Relaxed structures from a DFT study of Ti on Al's site in a stack of amorphous Al2O3 between Mo(110) electrodes

They can include metastable forms and reference structures, such as a clean host or a free molecule. Learned potentials proposed many of the starting structures, and made any amorphous part.

A periodic cell (Al65Mo80O99Ti), relaxed in r2SCAN:
245
Lattice="10.3305 0 0 -0.961 10.8722 0 0.2817 -0.5914 27.2371" pbc="T T T"
Mo 1.26 0.752 0.027
Mo 8.742 4.212 0.024
Mo 3.197 8.222 0.007
Mo 5.466 10.578 0.049
Mo 8.941 1.437 0.064
Mo 3.644 2.832 0.072
Mo 6.104 4.982 0.094
Mo 0.824 6.171 0.055
Mo 8.552 6.876 0.06
Mo 7.031 8.666 2.132
Mo 7.781 0.519 2.197
Mo 5.108 1.201 2.186
Mo 2.488 1.841 2.162
Mo -0.13 2.53 2.199
Mo 7.526 3.193 2.207
Mo 4.889 3.911 2.175
Mo 2.264 4.557 2.18
Mo -0.349 5.196 2.192
Mo 7.304 5.962 2.207
Mo 4.634 6.621 2.203
Mo 2.001 7.253 2.179
Mo -0.63 7.947 2.203
Mo 4.381 9.353 2.156
Mo 1.77 9.992 2.15
Mo -0.856 10.671 2.204
Mo 3.93 0.164 4.404
Mo 1.305 0.806 4.433
Mo 8.975 1.5 4.44
Mo 6.335 2.198 4.413
Mo 3.686 2.87 4.417
Mo 1.059 3.515 4.395
Mo 8.741 4.226 4.425
Mo 6.093 4.908 4.424
Mo 3.453 5.579 4.409
Mo 0.814 6.258 4.403
Mo 8.49 6.956 4.383
Mo 5.841 7.646 4.415
Mo 3.205 8.32 4.416
Mo 0.584 8.976 4.426
Mo 8.251 9.671 4.437
Mo 5.615 10.35 4.405
Mo 5.16 1.155 6.638
Mo 2.265 4.594 6.63
Mo -0.362 5.219 6.578
Mo 7.282 5.92 6.619
Mo 4.67 6.651 6.615
Mo -0.607 7.966 6.641
Mo 7.044 8.684 6.64
Mo 4.397 9.335 6.649
Mo 7.794 0.509 6.678
Mo 2.507 1.864 6.68
Mo -0.133 2.539 6.653
Mo 7.574 3.228 6.661
Mo 4.915 3.89 6.682
Mo 2.008 7.282 6.657
Mo 1.772 9.989 6.678
Mo -0.856 10.698 6.657
Mo 3.37 5.495 8.726
Mo 8.535 6.898 8.653
Mo 5.811 7.608 8.745
Mo 3.921 0.121 8.825
Mo 9.178 1.507 8.836
Mo 3.752 2.792 8.834
Mo 3.225 8.201 8.839
Mo 0.547 9.025 8.824
Mo 1.394 0.797 8.891
Mo 6.294 2.132 8.93
Mo 0.995 3.667 8.886
Mo 8.793 4.284 8.859
Mo 5.992 4.967 8.872
Mo 0.702 6.33 8.935
Mo 5.661 10.417 8.93
Mo 8.286 9.665 8.983
O 7.186 3.738 9.979
O 2.746 4.123 10.245
O 9.776 3.099 10.289
O 1.274 7.669 10.447
O 4.333 7.783 10.745
O 3.037 10.618 10.993
Al 7.829 0.527 11.07
Al 5.07 1.343 11.135
Al 8.218 7.801 11.058
Al -0.817 10.599 11.139
O 5.478 4.99 11.172
Al 4.472 9.514 11.224
O 1.312 1.223 11.305
Al 5.249 6.604 11.646
Ti 2.327 3.043 11.677
Al 6.841 3.983 11.73
O 7.942 2.207 11.89
Al 2.623 0.23 12.067
O 3.655 1.851 12.122
O 6.856 7.276 12.059
Al 0.721 8.011 12.1
O 0.471 9.74 12.112
Al 9.438 3.246 12.186
O 8.418 4.753 12.172
O 9.1 -0.073 12.324
O 9.421 7.358 12.418
O 0.788 3.707 12.553
O 5.974 0.942 12.754
O 3.991 9.45 12.965
O 6.193 3.451 13.335
O 3.106 3.982 13.347
Al 8.871 5.916 13.399
O 4.796 6.904 13.359
O 1.764 7.625 13.535
Al 7.346 2.042 13.616
O 2.968 0.133 13.817
Al 6.502 7.4 13.813
Al 3.518 8.04 13.844
Al 4.785 0.284 13.92
O 8.942 2.903 14.008
Al 7.903 10.348 14.006
Al 4.648 3.623 14.19
Al 1.504 4.305 14.156
O 0.033 5.591 14.275
O 6.964 8.947 14.259
O 7.5 6.125 14.555
O 7.753 0.686 14.747
O 9.443 10.531 14.942
Al 1.091 6.794 15.04
Al 1.848 -0.163 15.133
O 4.552 2.045 15.051
O 0.949 3.105 15.276
O 5.071 4.985 15.31
O 2.32 5.562 15.293
O 4.389 10.376 15.364
O 3.757 7.829 15.585
Al 9.494 3.235 15.699
O 1.646 9.313 15.908
Al 3.85 6.08 15.982
Al 6.921 -0.16 16.137
Al 6.719 5.251 16.13
O 2.04 1.137 16.29
O 7.84 3.798 16.277
Al 9.819 -0.073 16.642
Al 3.72 1.591 16.558
Al 3.495 9.415 16.642
O 0.421 7.062 16.673
O 7.434 9.802 16.718
O 9.71 1.711 16.893
Al 1.348 2.7 17.076
O 6.586 6.75 17.169
O 6.782 1.182 17.304
O 0.18 4.136 17.255
Al 0.828 8.642 17.408
O 4.23 0.254 17.544
O 3.153 2.904 17.65
O 5.168 9.477 17.566
O -0.289 10.003 17.601
Al 6.922 2.904 17.689
O 5.89 4.302 17.671
O 3.949 6.168 17.684
Al 6.666 8.447 17.666
Al 0.375 5.714 17.916
O 2.589 8.648 18.101
Al 5.698 0.285 18.633
Al 9.504 1.917 18.686
Al 5.336 5.609 18.741
O 8.247 3.142 18.928
O 1.704 6.178 19.006
Al 3.227 7.158 18.971
O 0.841 2.325 19.056
O 9.355 0.251 19.182
O 5.572 2.149 19.23
Al 4.007 3.003 19.219
O 9.502 5.948 19.162
O 0.343 8.427 19.206
O 7.344 8.521 19.311
Al -0.56 9.951 19.453
Al 2.186 9.638 19.648
Al 8.364 4.765 19.678
O 4.922 7.194 19.684
O 3.982 4.651 19.817
O 3.737 10.294 19.945
O 1.879 -0.061 20.042
O 6.917 0.258 20.045
O 6.704 5.341 20.01
Al 0.798 7.032 20.325
Al 7.385 10.097 20.366
Al 1.596 1.629 20.495
O 3.262 2.16 20.643
Al 6.426 7.573 20.612
O 2.338 8.158 20.605
Al 6.524 1.857 20.876
O 9.026 9.825 21.153
O 9.079 4.572 21.339
Al 3.232 5.046 21.389
Al 4.734 10.07 21.386
O 8.125 1.997 21.492
O 6.264 9.138 21.45
O 5.666 3.307 21.588
O -0.365 7.451 21.637
O 1.909 6.131 21.682
O 0.585 2.05 21.95
Al 6.169 4.995 21.901
O 7.269 6.602 21.97
O 5.413 0.86 22.14
Al 9.344 2.975 22.107
O 4.61 5.881 22.122
Al 4.211 2.444 22.221
Al 8.975 6.14 22.158
Al 2.633 7.72 22.369
O 3.892 8.971 22.507
O 2.957 3.752 22.558
Al -0.465 9.067 22.585
O 1.376 -0.281 23.425
O 1.217 8.307 23.497
Al 0.688 1.326 23.648
O 8.391 8.882 23.647
O 9.266 3.498 23.789
O 6.147 4.724 23.75
Al 4.776 5.985 23.945
O 8.918 6.149 23.903
O 4.391 2.186 23.995
O 5.847 7.415 24.031
O 5.759 10.242 23.973
Al 5.497 0.723 24.056
O 9.302 0.958 24.054
O 3.32 7.141 24.075
Al 2.376 3.947 24.25
Al 7.594 7.329 24.157
Al 4.616 8.79 24.198
Al 7.488 10.294 24.243
O 1.165 5.302 24.442
O 6.726 1.97 24.71
O 1.487 2.493 24.701
Al 1.515 9.824 24.704
O 3.315 10.266 24.694
Al 5.473 3.425 24.85
O 3.897 4.669 24.908
Al 9.747 4.877 24.905
Al 1.667 7.023 24.881
Al 8.471 2.365 24.967
O 7.755 7.457 25.954
O 4.934 8.491 26.029
O 7.512 10.176 26.002
Mo 4.158 -0.34 27.088
Mo 1.284 2.83 27.065
Mo 3.758 5.014 27.12
Mo 0.873 8.41 27.145
Mo 6.565 1.728 27.163
Mo 6.097 7.062 27.205
Mo 8.6 8.97 27.229

A periodic cell (Al65Mo80O99Ti), relaxed in r2SCAN:
245
Lattice="10.3305 0 0 -0.961 10.8722 0 0.2817 -0.5914 27.2371" pbc="T T T"
Mo 1.244 0.719 0.038
Mo 8.724 4.187 0.031
Mo 3.181 8.193 0.019
Mo 8.301 9.533 0.002
Mo 8.915 1.415 0.073
Mo 3.624 2.803 0.084
Mo 6.084 4.952 0.11
Mo 0.808 6.138 0.066
Mo 8.526 6.847 0.074
Mo 5.451 10.551 0.059
Mo 7.002 8.63 2.146
Mo 7.756 0.485 2.202
Mo 5.08 1.166 2.198
Mo 2.463 1.809 2.172
Mo -0.152 2.497 2.207
Mo 7.501 3.16 2.22
Mo 4.863 3.878 2.188
Mo 2.24 4.521 2.197
Mo -0.372 5.162 2.203
Mo 7.281 5.927 2.219
Mo 4.605 6.583 2.219
Mo 1.976 7.216 2.189
Mo -0.651 7.912 2.211
Mo 4.353 9.318 2.166
Mo 1.744 9.956 2.165
Mo -0.884 10.635 2.212
Mo 3.901 0.128 4.413
Mo 1.276 0.764 4.439
Mo 8.948 1.464 4.444
Mo 6.305 2.16 4.422
Mo 3.661 2.829 4.435
Mo 1.038 3.477 4.405
Mo 8.717 4.187 4.437
Mo 6.058 4.869 4.443
Mo 3.425 5.54 4.425
Mo 0.792 6.209 4.423
Mo 8.46 6.911 4.392
Mo 5.809 7.605 4.423
Mo 3.177 8.277 4.434
Mo 0.559 8.933 4.432
Mo 8.221 9.627 4.437
Mo 5.578 10.315 4.421
Mo -0.374 5.177 6.611
Mo 7.244 5.875 6.625
Mo 9.681 7.921 6.635
Mo 6.997 8.641 6.65
Mo 9.431 10.65 6.641
Mo 7.762 0.451 6.664
Mo 5.12 1.12 6.665
Mo 2.481 1.809 6.692
Mo -0.151 2.482 6.657
Mo 7.551 3.188 6.658
Mo 4.898 3.847 6.697
Mo 2.251 4.529 6.668
Mo 4.631 6.6 6.653
Mo 1.984 7.228 6.686
Mo 4.362 9.295 6.658
Mo 1.73 9.935 6.681
Mo 8.493 6.855 8.656
Mo 3.892 0.037 8.826
Mo 9.162 1.474 8.816
Mo 3.334 5.374 8.799
Mo 5.748 7.553 8.762
Mo 0.486 8.973 8.794
Mo 1.348 0.741 8.927
Mo 6.384 2.104 8.857
Mo 1.026 3.499 8.917
Mo 8.75 4.248 8.863
Mo 5.948 4.933 8.906
Mo 3.165 8.178 8.882
Mo 3.679 2.721 8.961
Mo 0.687 6.292 8.976
Mo 8.237 9.597 8.972
Mo 5.624 10.392 8.961
O 7.136 3.699 10.021
O 9.775 3.047 10.27
O 1.794 5.128 10.279
O 1.356 7.79 10.391
O 4.327 7.79 10.794
Al 7.873 0.514 11.037
Al 5.121 1.356 11.047
Al 8.288 7.717 11.045
O 3.931 -0.072 11.077
O 1.19 0.979 11.102
O 3.728 2.469 11.132
Al 9.457 10.402 11.139
Al 4.352 9.545 11.2
O 5.463 4.984 11.287
Ti 2.604 3.864 11.454
Al 5.31 6.642 11.667
Al 6.902 4.026 11.772
O 7.974 2.164 11.911
Al 2.454 0.196 12.005
O 8.521 4.706 12.143
O 6.936 7.251 12.078
Al 0.801 7.95 12.084
Al 9.564 3.194 12.153
O 0.445 9.649 12.229
O 9.079 -0.134 12.311
O 9.519 7.264 12.372
O 0.956 3.665 12.483
O 5.762 1.156 12.736
O 3.902 9.506 12.969
O 3.28 4.049 13.34
O 6.326 3.541 13.417
Al 8.965 5.859 13.376
O 4.874 6.977 13.386
O 1.836 7.552 13.521
Al 7.411 2.109 13.627
O 2.926 0.442 13.697
Al 6.595 7.402 13.835
Al 4.743 0.315 13.883
Al 3.56 8.058 13.863
O 9.055 2.887 13.987
Al 7.907 10.37 14.007
Al 1.62 4.222 14.125
Al 4.775 3.701 14.256
O 0.111 5.503 14.269
O 6.994 8.961 14.288
O 7.615 6.122 14.521
O 7.713 0.71 14.689
O 10.421 -0.248 14.912
Al 1.164 6.709 15.015
Al 1.867 -0.036 15.071
O 4.579 2.155 15.122
O 1.032 3.081 15.271
O 5.167 5.075 15.335
O 2.41 5.513 15.302
O 4.363 10.447 15.341
O 3.742 7.859 15.61
Al 9.583 3.296 15.672
O 1.682 9.436 15.845
Al 3.91 6.114 16.011
Al 6.906 -0.087 16.124
Al 6.817 5.352 16.123
O 7.912 3.852 16.225
O 2.076 1.165 16.324
Al 9.857 -0.011 16.616
Al 3.751 1.643 16.593
O 0.491 7.09 16.621
Al 3.5 9.475 16.628
O 7.445 9.92 16.699
O 9.744 1.761 16.889
O 6.688 6.911 16.984
Al 1.38 2.729 17.092
O 0.231 4.179 17.208
O 6.768 1.266 17.284
Al 0.853 8.689 17.339
O 5.187 9.544 17.531
O 4.242 0.289 17.566
Al 7.006 2.985 17.606
Al 6.704 8.527 17.613
O -0.288 10.017 17.573
O 3.162 2.932 17.696
O 6.016 4.411 17.683
O 3.994 6.173 17.719
Al 0.378 5.755 17.895
O 2.597 8.678 18.071
Al 5.711 0.338 18.643
Al 9.52 1.936 18.681
O 8.271 3.159 18.9
Al 5.278 5.526 18.856
O 1.707 6.2 18.996
Al 3.233 7.189 18.966
O 0.848 2.357 19.072
O 9.46 5.953 19.099
O 9.373 0.274 19.178
O 0.343 8.426 19.158
O 5.53 2.155 19.275
Al 3.956 2.95 19.288
O 7.324 8.562 19.292
Al -0.562 9.941 19.427
Al 2.199 9.668 19.624
Al 8.357 4.766 19.678
O 4.924 7.168 19.723
O 3.949 4.614 19.852
O 3.757 10.298 19.941
O 1.871 -0.059 20.017
O 6.929 0.301 20.045
O 6.683 5.263 20.063
Al 0.812 7.068 20.312
Al 7.387 10.133 20.358
Al 1.556 1.614 20.516
Al 6.424 7.62 20.614
O 2.337 8.185 20.587
O 3.22 2.126 20.702
Al 6.491 1.884 20.893
O 9.027 9.835 21.139
O 9.118 4.602 21.326
Al 3.211 5.044 21.426
Al 4.727 10.086 21.401
O 8.094 2.067 21.488
O 6.268 9.177 21.451
O 5.615 3.307 21.633
O -0.367 7.472 21.613
O 1.904 6.157 21.673
Al 6.155 4.993 21.92
O 7.264 6.625 21.949
O 0.552 2.045 21.962
Al 9.336 3.006 22.11
O 4.594 5.872 22.143
Al 8.972 6.165 22.144
O 5.399 0.861 22.162
Al 4.176 2.438 22.264
Al 2.624 7.736 22.369
O 3.891 8.971 22.505
O 2.919 3.752 22.587
Al -0.475 9.079 22.581
O 1.357 -0.276 23.428
O 1.205 8.315 23.491
O 8.38 8.883 23.644
Al 0.659 1.325 23.662
O 9.248 3.502 23.797
O 6.146 4.735 23.77
O 8.91 6.157 23.89
O 4.364 2.18 24.029
Al 4.766 5.99 23.961
O 5.838 7.422 24.026
O 5.74 10.239 23.99
Al 5.478 0.719 24.08
O 9.274 0.953 24.06
O 3.307 7.148 24.078
Al 7.584 7.33 24.162
Al 4.598 8.787 24.208
Al 2.356 3.946 24.286
Al 7.471 10.286 24.253
O 1.147 5.306 24.452
O 6.706 1.973 24.715
O 1.46 2.49 24.715
Al 1.49 9.822 24.716
O 3.296 10.253 24.7
Al 5.462 3.429 24.865
O 3.887 4.671 24.916
Al 9.724 4.883 24.908
Al 1.654 7.026 24.888
Al 8.45 2.363 24.973
O 7.736 7.431 25.959
O 4.911 8.47 26.036
O 7.5 10.149 26.01
Mo 4.139 -0.366 27.093
Mo 1.263 2.802 27.067
Mo 3.74 4.99 27.131
Mo 6.547 1.702 27.174
Mo 6.081 7.041 27.216
Mo 0.853 8.377 27.154

A periodic cell (Al65Mo80O99Ti), relaxed in r2SCAN:
245
Lattice="10.3305 0 0 -0.961 10.8722 0 0.2817 -0.5914 27.2371" pbc="T T T"
Mo 1.285 0.736 0.025
Mo 8.764 4.2 0.018
Mo 3.216 8.207 0.009
Mo 8.958 1.428 0.064
Mo 3.668 2.818 0.074
Mo 6.125 4.968 0.095
Mo 0.845 6.161 0.052
Mo 8.569 6.865 0.06
Mo 5.492 10.566 0.054
Mo 7.053 8.653 2.132
Mo 1.788 9.976 2.149
Mo 7.805 0.505 2.197
Mo 5.126 1.183 2.186
Mo 2.508 1.824 2.164
Mo -0.106 2.515 2.195
Mo 7.546 3.173 2.206
Mo 4.908 3.895 2.174
Mo 2.285 4.54 2.179
Mo -0.33 5.179 2.192
Mo 7.328 5.946 2.199
Mo 4.654 6.605 2.2
Mo 2.02 7.233 2.178
Mo -0.606 7.929 2.2
Mo 4.399 9.338 2.159
Mo -0.836 10.657 2.208
Mo 3.948 0.15 4.415
Mo 1.328 0.782 4.43
Mo 8.997 1.48 4.444
Mo 6.352 2.181 4.41
Mo 3.708 2.849 4.42
Mo 1.083 3.494 4.396
Mo 8.766 4.204 4.419
Mo 6.114 4.882 4.419
Mo 3.475 5.561 4.407
Mo 0.838 6.239 4.405
Mo 8.514 6.934 4.381
Mo 5.867 7.621 4.407
Mo 3.225 8.306 4.409
Mo 0.607 8.955 4.428
Mo 8.279 9.648 4.428
Mo 5.633 10.337 4.415
Mo -0.115 2.506 6.635
Mo 2.294 4.565 6.628
Mo -0.347 5.188 6.585
Mo 7.315 5.885 6.614
Mo 4.699 6.629 6.582
Mo -0.577 7.939 6.645
Mo 7.069 8.665 6.644
Mo 4.416 9.322 6.634
Mo 7.813 0.467 6.662
Mo 5.161 1.15 6.671
Mo 2.529 1.855 6.713
Mo 7.587 3.198 6.657
Mo 4.936 3.87 6.68
Mo 2.035 7.259 6.65
Mo 1.789 9.966 6.681
Mo -0.826 10.669 6.661
Mo 3.422 5.498 8.704
Mo 8.553 6.861 8.664
Mo 5.88 7.625 8.685
Mo 3.952 0.062 8.798
Mo 9.211 1.486 8.836
Mo 6.408 2.144 8.816
Mo 3.298 8.198 8.817
Mo 0.586 8.976 8.844
Mo 1.417 0.771 8.906
Mo 0.951 3.6 8.88
Mo 8.759 4.241 8.884
Mo 6.006 4.956 8.858
Mo 0.718 6.294 8.929
Mo 3.678 2.835 8.977
Mo 8.309 9.634 8.972
Mo 5.663 10.404 8.993
O 7.109 3.7 10.046
O 2.498 4.358 10.213
O 9.745 3.068 10.311
O 1.106 7.543 10.498
O 3.981 7.774 10.91
Al 7.957 0.478 11.037
O 3.981 -0.104 11.063
Al 5.244 1.254 11.067
Al 8.117 7.804 11.054
Al -0.79 10.522 11.111
O 3.993 2.475 11.179
O 5.41 5.085 11.158
Al 4.333 9.486 11.238
O 1.426 1.152 11.342
Ti 2.269 3.035 11.52
Al 5.09 6.672 11.662
Al 6.75 4.115 11.754
O 7.949 2.097 11.921
O 6.709 7.356 12.023
Al 2.569 0.025 12.086
Al 0.613 7.887 12.138
Al 9.387 3.227 12.199
O 8.368 4.744 12.171
O 0.428 9.625 12.175
O 9.162 -0.143 12.322
O 0.747 3.68 12.539
O 9.29 7.32 12.454
O 5.801 1.06 12.799
O 3.812 9.494 13.008
O 6.182 3.499 13.337
O 3.093 3.715 13.35
Al 8.807 5.869 13.436
O 4.728 6.932 13.408
Al 7.301 2.055 13.608
O 1.679 7.561 13.565
O 2.923 0.38 13.765
Al 6.448 7.423 13.799
Al 3.418 8.039 13.87
Al 4.743 0.304 13.972
O 8.884 2.928 14.022
Al 7.902 10.349 14.008
Al 1.506 4.166 14.119
Al 4.642 3.585 14.214
O -0.051 5.509 14.313
O 6.952 8.951 14.264
O 7.42 6.126 14.544
O 7.712 0.678 14.709
O 10.393 -0.283 14.951
Al 1.049 6.669 15.028
Al 1.83 -0.053 15.127
O 4.588 2.036 15.126
O 2.318 5.471 15.213
O 0.9 3.054 15.287
O 5.035 4.964 15.314
O 4.384 10.358 15.369
O 3.66 7.811 15.607
Al 9.467 3.256 15.703
O 1.668 9.432 15.881
Al 3.803 6.055 15.963
Al 6.915 -0.158 16.13
Al 6.677 5.249 16.13
O 2.044 1.18 16.338
O 7.818 3.82 16.292
Al 3.721 1.619 16.62
Al 3.481 9.431 16.644
Al 9.8 -0.049 16.66
O 0.471 7.077 16.653
O 7.428 9.803 16.708
O 9.671 1.732 16.913
Al 1.33 2.727 17.105
O 0.193 4.173 17.245
O 6.537 6.744 17.177
O 6.786 1.182 17.304
Al 0.839 8.68 17.364
O 4.235 0.263 17.57
O 5.163 9.479 17.563
O -0.289 10.021 17.583
O 3.145 2.933 17.689
Al 6.908 2.906 17.695
O 5.861 4.295 17.682
O 3.905 6.146 17.667
Al 6.653 8.447 17.66
Al 0.359 5.746 17.925
O 2.578 8.662 18.091
Al 5.712 0.284 18.641
Al 9.476 1.92 18.707
Al 5.321 5.633 18.719
O 8.228 3.157 18.933
Al 3.211 7.16 18.946
O 1.684 6.192 19.027
O 0.817 2.343 19.062
O 9.442 5.978 19.109
O 9.348 0.239 19.162
O 5.584 2.15 19.235
Al 4.028 3.027 19.237
O 0.336 8.435 19.177
O 7.34 8.505 19.297
Al -0.552 9.959 19.437
Al 2.197 9.669 19.636
Al 8.345 4.79 19.665
O 4.894 7.212 19.658
O 3.988 4.673 19.828
O 3.753 10.299 19.949
O 1.882 -0.038 20.015
O 6.693 5.407 20.005
O 6.933 0.253 20.053
Al 0.819 7.085 20.336
Al 7.391 10.069 20.356
Al 1.604 1.648 20.487
O 3.272 2.17 20.646
Al 6.423 7.535 20.593
O 2.312 8.207 20.62
Al 6.541 1.858 20.879
O 9.037 9.829 21.14
O 9.09 4.587 21.316
Al 3.248 5.073 21.397
O 6.268 9.109 21.434
Al 4.753 10.068 21.387
O 8.15 2.01 21.468
O 5.686 3.319 21.581
O -0.36 7.462 21.634
O 1.931 6.164 21.687
O 0.599 2.063 21.945
Al 6.181 5.005 21.919
O 7.283 6.598 21.988
O 5.433 0.868 22.137
Al 9.362 2.991 22.092
O 4.631 5.9 22.128
Al 4.226 2.457 22.22
Al 8.991 6.144 22.156
Al 2.639 7.747 22.377
O 3.906 8.981 22.511
O 2.975 3.772 22.557
Al -0.457 9.078 22.582
O 1.386 -0.274 23.416
O 1.224 8.316 23.504
Al 0.698 1.333 23.642
O 8.401 8.885 23.641
O 9.277 3.503 23.776
O 6.156 4.727 23.759
O 8.942 6.152 23.901
O 9.312 0.96 24.048
O 4.403 2.192 23.99
Al 4.786 5.994 23.955
O 5.859 7.421 24.038
O 5.773 10.245 23.966
Al 5.51 0.727 24.053
O 3.331 7.152 24.08
Al 7.607 7.327 24.148
Al 4.629 8.796 24.202
Al 7.502 10.295 24.243
Al 2.39 3.95 24.25
O 1.18 5.304 24.445
O 6.739 1.973 24.705
O 1.502 2.496 24.693
Al 1.523 9.835 24.707
O 3.329 10.271 24.693
Al 5.484 3.426 24.857
O 3.908 4.673 24.911
Al 9.761 4.874 24.902
Al 1.677 7.027 24.884
Al 8.485 2.368 24.96
O 7.772 7.446 25.949
O 4.944 8.495 26.031
O 7.531 10.168 26
Mo 4.181 -0.354 27.088
Mo 1.306 2.818 27.071
Mo 3.778 5.003 27.121
Mo 0.887 8.397 27.149
Mo 6.585 1.716 27.161
Mo 6.113 7.055 27.202
Mo 8.616 8.957 27.229
